Relaxed structures from a DFT study of HCl adsorbed on Si-terminated CoSi2(111) precovered with 2.0 Co(Cp) per nm²

They can include metastable forms and reference structures, such as a clean host or a free molecule. Learned potentials proposed many of the starting structures, and made any amorphous part.

A slab (C15ClCo51H16Si96), relaxed in rev-vdW-DF2 with the first 72 atoms held:
179
Lattice="13.1029 0 0 -6.5515 11.3475 0 0 0 27.5" pbc="T T F"
Si 4.368 0 6
Si 10.919 0 6
Si 1.092 1.891 6
Si 7.643 1.891 6
Si -2.184 3.783 6
Si 4.368 3.783 6
Si 1.092 5.674 6
Si 7.643 5.674 6
Si -2.184 7.565 6
Si 4.368 7.565 6
Si -5.46 9.456 6
Si 1.092 9.456 6
Co 2.184 0 6.772
Co 8.735 0 6.772
Co -1.092 1.891 6.772
Co 5.46 1.891 6.772
Co 2.184 3.783 6.772
Co 8.735 3.783 6.772
Co -1.092 5.674 6.772
Co 5.459 5.674 6.772
Co -4.368 7.565 6.772
Co 2.184 7.565 6.772
Co -1.092 9.456 6.772
Co 5.459 9.456 6.772
Si 0 0 7.544
Si 6.551 0 7.544
Si 3.276 1.891 7.544
Si 9.827 1.891 7.544
Si 0 3.783 7.544
Si 6.551 3.783 7.544
Si -3.276 5.674 7.544
Si 3.276 5.674 7.544
Si 0 7.565 7.544
Si 6.551 7.565 7.544
Si -3.276 9.456 7.544
Si 3.276 9.456 7.544
Si 2.184 0 9.088
Si 8.735 0 9.088
Si -1.092 1.891 9.088
Si 5.46 1.891 9.088
Si 2.184 3.783 9.088
Si 8.735 3.783 9.088
Si -1.092 5.674 9.088
Si 5.459 5.674 9.088
Si -4.368 7.565 9.088
Si 2.184 7.565 9.088
Si -1.092 9.456 9.088
Si 5.459 9.456 9.088
Co 0 0 9.861
Co 6.551 0 9.861
Co 3.276 1.891 9.861
Co 9.827 1.891 9.861
Co 0 3.783 9.861
Co 6.551 3.783 9.861
Co -3.276 5.674 9.861
Co 3.276 5.674 9.861
Co 0 7.565 9.861
Co 6.551 7.565 9.861
Co -3.276 9.456 9.861
Co 3.276 9.456 9.861
Si 4.368 0 10.633
Si 10.919 0 10.633
Si 1.092 1.891 10.633
Si 7.643 1.891 10.633
Si -2.184 3.783 10.633
Si 4.368 3.783 10.633
Si 1.092 5.674 10.633
Si 7.643 5.674 10.633
Si -2.184 7.565 10.633
Si 4.368 7.565 10.633
Si -5.46 9.456 10.633
Si 1.092 9.456 10.633
Si 6.545 0.012 12.18
Si 3.29 1.894 12.18
Si 9.83 1.887 12.176
Si -0.004 3.796 12.18
Si 6.547 3.771 12.182
Si -3.262 5.674 12.18
Si 3.279 5.678 12.175
Si -0.007 7.555 12.182
Si 6.546 7.578 12.181
Si -3.281 9.456 12.176
Si 3.291 9.458 12.181
Si 6.545 11.336 12.183
Co 1.093 1.893 12.898
Co 7.645 5.675 12.898
Co 1.093 9.457 12.898
Co 4.365 0 12.957
Co 7.647 1.89 12.958
Co -2.182 3.78 12.957
Co 4.37 3.787 12.958
Co 1.096 5.677 12.958
Co -2.186 7.567 12.958
Co 4.371 7.57 12.966
Co 7.64 9.457 12.967
Co 4.371 11.345 12.967
Si 2.183 0.002 13.704
Si -1.089 1.892 13.704
Si 5.461 1.892 13.748
Si 2.185 3.784 13.7
Si 8.737 3.783 13.7
Si -1.091 5.675 13.749
Si 5.463 5.676 13.704
Si 2.185 7.568 13.704
Si 8.734 7.564 13.704
Si -1.092 9.458 13.7
Si 2.185 11.346 13.703
Si 5.46 9.457 13.772
Si 1.093 1.892 15.139
Si 7.644 5.669 15.139
Si 1.088 9.454 15.139
Si 7.65 1.886 15.256
Si 4.364 3.787 15.256
Si 10.916 3.772 15.255
Si 1.099 5.672 15.257
Si -2.19 7.567 15.257
Si 4.366 7.561 15.266
Si 7.644 9.453 15.268
Si -2.19 11.339 15.255
Si 4.366 11.346 15.268
Co 2.157 0.04 16.033
Co -1.042 1.887 16.034
Co 2.16 3.739 16.025
Co 8.712 3.818 16.028
Co 5.509 5.671 16.033
Co 8.708 7.517 16.03
Co 2.158 7.606 16.034
Co -1.048 9.453 16.028
Co 2.158 11.299 16.029
Co 5.458 1.888 16.095
Co -1.093 5.67 16.096
Co 5.458 9.453 16.159
Si 6.533 0.025 16.654
Si 3.308 1.89 16.655
Si 9.829 1.888 16.663
Si -0.016 3.809 16.656
Si 6.535 3.751 16.652
Si -3.244 5.67 16.656
Si 3.277 5.675 16.663
Si -0.018 7.535 16.654
Si 6.543 7.575 16.663
Si -3.279 9.455 16.663
Si 3.29 9.454 16.663
Si 6.543 11.331 16.661
Co 1.11 1.917 17.759
Co 7.658 5.641 17.759
Co 1.058 9.455 17.759
H 5.46 9.447 18.405
C 2.326 1.708 19.446
C 0.316 2.858 19.448
C 1.739 3.013 19.42
H 8.822 3.598 19.372
H 2.278 3.956 19.371
C 8.284 4.541 19.421
C 6.861 4.698 19.446
C 8.872 5.846 19.447
C 0.622 8.305 19.449
H -1.293 9.483 19.373
C -0.207 9.472 19.422
C 0.647 10.62 19.444
H 6.873 0.311 19.46
C 1.267 0.749 19.487
H 12.142 1.006 19.524
C 0.025 1.459 19.488
H 3.391 1.486 19.462
H -0.415 3.664 19.467
H 6.13 3.893 19.462
H -3.166 6.066 19.466
C 6.572 6.097 19.487
H 5.585 6.551 19.521
C 7.814 6.806 19.487
H 0.274 7.274 19.468
H 7.924 7.886 19.522
H 2.862 8.092 19.523
C 1.986 8.733 19.489
C 2.001 10.164 19.484
H 2.891 10.785 19.518
H -5.175 11.016 19.52
Cl 5.462 9.45 19.81

A slab (C15ClCo51H16Si96), relaxed in rev-vdW-DF2 with the first 72 atoms held:
179
Lattice="13.1029 0 0 -6.5515 11.3475 0 0 0 27.5" pbc="T T F"
Si 4.368 0 6
Si 10.919 0 6
Si 1.092 1.891 6
Si 7.643 1.891 6
Si -2.184 3.783 6
Si 4.368 3.783 6
Si 1.092 5.674 6
Si 7.643 5.674 6
Si -2.184 7.565 6
Si 4.368 7.565 6
Si -5.46 9.456 6
Si 1.092 9.456 6
Co 2.184 0 6.772
Co 8.735 0 6.772
Co -1.092 1.891 6.772
Co 5.46 1.891 6.772
Co 2.184 3.783 6.772
Co 8.735 3.783 6.772
Co -1.092 5.674 6.772
Co 5.459 5.674 6.772
Co -4.368 7.565 6.772
Co 2.184 7.565 6.772
Co -1.092 9.456 6.772
Co 5.459 9.456 6.772
Si 0 0 7.544
Si 6.551 0 7.544
Si 3.276 1.891 7.544
Si 9.827 1.891 7.544
Si 0 3.783 7.544
Si 6.551 3.783 7.544
Si -3.276 5.674 7.544
Si 3.276 5.674 7.544
Si 0 7.565 7.544
Si 6.551 7.565 7.544
Si -3.276 9.456 7.544
Si 3.276 9.456 7.544
Si 2.184 0 9.088
Si 8.735 0 9.088
Si -1.092 1.891 9.088
Si 5.46 1.891 9.088
Si 2.184 3.783 9.088
Si 8.735 3.783 9.088
Si -1.092 5.674 9.088
Si 5.459 5.674 9.088
Si -4.368 7.565 9.088
Si 2.184 7.565 9.088
Si -1.092 9.456 9.088
Si 5.459 9.456 9.088
Co 0 0 9.861
Co 6.551 0 9.861
Co 3.276 1.891 9.861
Co 9.827 1.891 9.861
Co 0 3.783 9.861
Co 6.551 3.783 9.861
Co -3.276 5.674 9.861
Co 3.276 5.674 9.861
Co 0 7.565 9.861
Co 6.551 7.565 9.861
Co -3.276 9.456 9.861
Co 3.276 9.456 9.861
Si 4.368 0 10.633
Si 10.919 0 10.633
Si 1.092 1.891 10.633
Si 7.643 1.891 10.633
Si -2.184 3.783 10.633
Si 4.368 3.783 10.633
Si 1.092 5.674 10.633
Si 7.643 5.674 10.633
Si -2.184 7.565 10.633
Si 4.368 7.565 10.633
Si -5.46 9.456 10.633
Si 1.092 9.456 10.633
Si 0.002 0.004 12.184
Si 3.275 1.892 12.183
Si 9.839 1.893 12.182
Si 0.001 3.782 12.183
Si 6.549 3.79 12.178
Si 3.27 5.663 12.185
Si 9.821 5.671 12.179
Si 0.008 7.567 12.178
Si 6.558 7.564 12.18
Si -3.28 9.467 12.182
Si 3.272 9.46 12.179
Si 0.001 11.341 12.179
Co 1.093 1.894 12.95
Co 7.644 1.893 12.907
Co -2.183 7.566 12.906
Co 4.367 7.564 12.906
Co 4.373 0.002 12.954
Co -2.185 3.789 12.954
Co 4.369 3.781 12.957
Co 1.09 5.674 12.957
Co 7.644 5.675 12.961
Co -5.461 9.456 12.954
Co 1.093 9.457 12.96
Co 4.369 11.346 12.953
Si 2.184 0.004 13.728
Si 8.739 0.003 13.719
Si -1.088 1.893 13.728
Si 5.463 1.893 13.71
Si 2.183 3.78 13.737
Si 8.737 3.783 13.719
Si -1.092 5.677 13.71
Si 5.458 5.672 13.718
Si -4.367 7.569 13.72
Si 2.184 7.562 13.718
Si -1.092 9.458 13.718
Si 5.459 9.454 13.705
Si 7.643 1.887 15.151
Si -2.186 7.562 15.151
Si 4.367 7.562 15.15
Si 4.369 0.001 15.255
Si 1.092 1.89 15.26
Si -2.183 3.784 15.255
Si 4.364 3.772 15.26
Si 1.086 5.665 15.26
Si 7.642 5.671 15.258
Si 1.092 9.453 15.257
Si 7.634 9.457 15.258
Si 4.374 11.339 15.257
Co -1.088 1.888 16.049
Co 5.517 1.887 16.038
Co -1.124 5.721 16.037
Co -1.12 9.393 16.049
Co 5.427 9.399 16.031
Co 2.18 0.002 16.05
Co 8.697 0.05 16.055
Co 8.695 3.726 16.052
Co 2.179 3.773 16.077
Co 5.43 5.729 16.052
Co -4.304 7.556 16.057
Co 2.247 7.566 16.053
Si 6.515 3.825 16.646
Si 0.056 7.554 16.644
Si 6.606 7.569 16.645
Si 3.253 9.505 16.647
Si -0.035 11.299 16.647
Si 3.291 1.881 16.693
Si 9.865 1.889 16.66
Si -0.017 3.79 16.691
Si 3.258 5.641 16.658
Si 9.805 5.62 16.651
Si -3.295 9.488 16.66
Si 6.545 11.335 16.699
Co 7.627 1.894 17.772
Co -2.171 7.554 17.772
Co 4.373 7.574 17.771
H 2.084 3.656 18.523
H 5.585 9.556 19.423
H 9.475 0.528 19.477
C 7.233 0.751 19.477
C 8.6 1.173 19.474
H 5.32 1.939 19.464
C 6.407 1.92 19.471
C 8.621 2.603 19.465
C 7.266 3.064 19.465
H 9.515 3.221 19.465
H 6.945 4.103 19.489
H 4.548 5.292 19.512
H -0.846 5.665 19.468
H 9.547 5.734 19.523
C 4.478 6.377 19.485
C -2.895 6.597 19.483
C -1.464 6.56 19.473
H 2.261 6.692 19.508
C 3.259 7.123 19.485
H 6.622 7.051 19.488
C 5.564 7.305 19.465
C -0.992 7.911 19.46
C -3.305 7.967 19.476
H 0.051 8.222 19.475
H -4.327 8.335 19.478
C 3.592 8.513 19.466
C 5.018 8.628 19.451
C -2.128 8.78 19.461
H 2.884 9.339 19.491
H -2.109 9.867 19.462
H 0.33 11.069 19.51
Cl 2.066 3.652 19.879

A slab (C15ClCo51H16Si96), relaxed in rev-vdW-DF2 with the first 72 atoms held:
179
Lattice="13.1029 0 0 -6.5515 11.3475 0 0 0 27.5" pbc="T T F"
Si 4.368 0 6
Si 10.919 0 6
Si 1.092 1.891 6
Si 7.643 1.891 6
Si -2.184 3.783 6
Si 4.368 3.783 6
Si 1.092 5.674 6
Si 7.643 5.674 6
Si -2.184 7.565 6
Si 4.368 7.565 6
Si -5.46 9.456 6
Si 1.092 9.456 6
Co 2.184 0 6.772
Co 8.735 0 6.772
Co -1.092 1.891 6.772
Co 5.46 1.891 6.772
Co 2.184 3.783 6.772
Co 8.735 3.783 6.772
Co -1.092 5.674 6.772
Co 5.459 5.674 6.772
Co -4.368 7.565 6.772
Co 2.184 7.565 6.772
Co -1.092 9.456 6.772
Co 5.459 9.456 6.772
Si 0 0 7.544
Si 6.551 0 7.544
Si 3.276 1.891 7.544
Si 9.827 1.891 7.544
Si 0 3.783 7.544
Si 6.551 3.783 7.544
Si -3.276 5.674 7.544
Si 3.276 5.674 7.544
Si 0 7.565 7.544
Si 6.551 7.565 7.544
Si -3.276 9.456 7.544
Si 3.276 9.456 7.544
Si 2.184 0 9.088
Si 8.735 0 9.088
Si -1.092 1.891 9.088
Si 5.46 1.891 9.088
Si 2.184 3.783 9.088
Si 8.735 3.783 9.088
Si -1.092 5.674 9.088
Si 5.459 5.674 9.088
Si -4.368 7.565 9.088
Si 2.184 7.565 9.088
Si -1.092 9.456 9.088
Si 5.459 9.456 9.088
Co 0 0 9.861
Co 6.551 0 9.861
Co 3.276 1.891 9.861
Co 9.827 1.891 9.861
Co 0 3.783 9.861
Co 6.551 3.783 9.861
Co -3.276 5.674 9.861
Co 3.276 5.674 9.861
Co 0 7.565 9.861
Co 6.551 7.565 9.861
Co -3.276 9.456 9.861
Co 3.276 9.456 9.861
Si 4.368 0 10.633
Si 10.919 0 10.633
Si 1.092 1.891 10.633
Si 7.643 1.891 10.633
Si -2.184 3.783 10.633
Si 4.368 3.783 10.633
Si 1.092 5.674 10.633
Si 7.643 5.674 10.633
Si -2.184 7.565 10.633
Si 4.368 7.565 10.633
Si -5.46 9.456 10.633
Si 1.092 9.456 10.633
Si 0.003 0.005 12.185
Si 3.275 1.892 12.184
Si 9.838 1.894 12.181
Si 0.001 3.782 12.184
Si 6.549 3.791 12.179
Si 3.27 5.664 12.184
Si 9.82 5.671 12.179
Si 0.008 7.567 12.178
Si 6.557 7.564 12.18
Si -3.28 9.467 12.181
Si 3.271 9.461 12.18
Si 0.001 11.34 12.179
Co 7.645 1.893 12.906
Co -2.183 7.568 12.905
Co 4.366 7.563 12.905
Co 4.373 0.001 12.954
Co 10.918 0.001 12.952
Co 1.093 1.895 12.953
Co -2.187 3.788 12.954
Co 4.367 3.784 12.958
Co 1.093 5.674 12.958
Co 7.644 5.675 12.962
Co -5.458 9.457 12.952
Co 1.093 9.457 12.962
Si 2.183 0.005 13.73
Si 8.739 0.004 13.721
Si -1.089 1.893 13.729
Si 5.462 1.894 13.702
Si 2.182 3.78 13.742
Si 8.737 3.783 13.722
Si -1.091 5.677 13.702
Si 5.457 5.673 13.721
Si -4.367 7.57 13.722
Si 2.184 7.563 13.723
Si -1.093 9.458 13.721
Si 5.459 9.456 13.695
Si -2.187 7.563 15.149
Si 4.366 7.563 15.15
Si 7.642 1.888 15.15
Si 1.091 1.89 15.265
Si 4.361 3.778 15.262
Si 10.915 3.782 15.255
Si 1.091 5.667 15.262
Si 7.641 5.671 15.257
Si 1.091 9.452 15.257
Si 7.639 9.458 15.256
Si -2.185 11.345 15.255
Si 4.37 11.344 15.256
Co 5.513 1.888 16.019
Co -1.123 5.72 16.019
Co 5.43 9.405 16.008
Co 2.181 0.001 16.054
Co 8.693 0.052 16.06
Co -1.092 1.89 16.052
Co 8.69 3.725 16.061
Co 2.178 3.776 16.085
Co 5.429 5.733 16.06
Co -4.301 7.555 16.061
Co 2.251 7.569 16.064
Co -1.12 9.389 16.058
Si 6.507 3.825 16.641
Si 9.808 5.616 16.642
Si 0.058 7.549 16.64
Si 6.608 7.577 16.633
Si 3.259 9.511 16.637
Si -0.041 11.302 16.637
Si 3.293 1.882 16.693
Si 9.859 1.89 16.677
Si -0.02 3.794 16.688
Si 3.26 5.646 16.685
Si -3.293 9.485 16.677
Si 6.543 11.335 16.697
Co 7.609 1.891 17.77
Co -2.167 7.54 17.771
Co 4.39 7.602 17.768
H 1.96 3.52 18.549
H 5.655 0.594 19.432
C 6.557 1.203 19.441
C 6.591 2.632 19.442
H 5.719 3.283 19.441
C -2.32 6.303 19.449
H -0.084 6.455 19.437
C -1.049 6.957 19.441
C 5.512 8.229 19.413
H 6.471 8.742 19.381
C 4.231 8.865 19.423
H 4.061 9.94 19.408
C 7.907 0.729 19.479
C 8.778 1.863 19.503
C 7.963 3.039 19.478
H 8.324 4.064 19.475
H -2.473 5.226 19.452
H 6.075 6.051 19.477
C 3.892 6.574 19.525
C 5.301 6.815 19.476
H 8.693 7.137 19.486
C -3.337 7.311 19.485
C 3.233 7.843 19.491
H 2.157 8 19.502
C -1.282 8.369 19.47
C -2.695 8.589 19.5
H -0.519 9.143 19.462
H 1.667 11.034 19.478
H 9.864 1.838 19.562
H 3.406 5.606 19.62
H -3.193 9.555 19.555
Cl 1.895 3.461 19.901
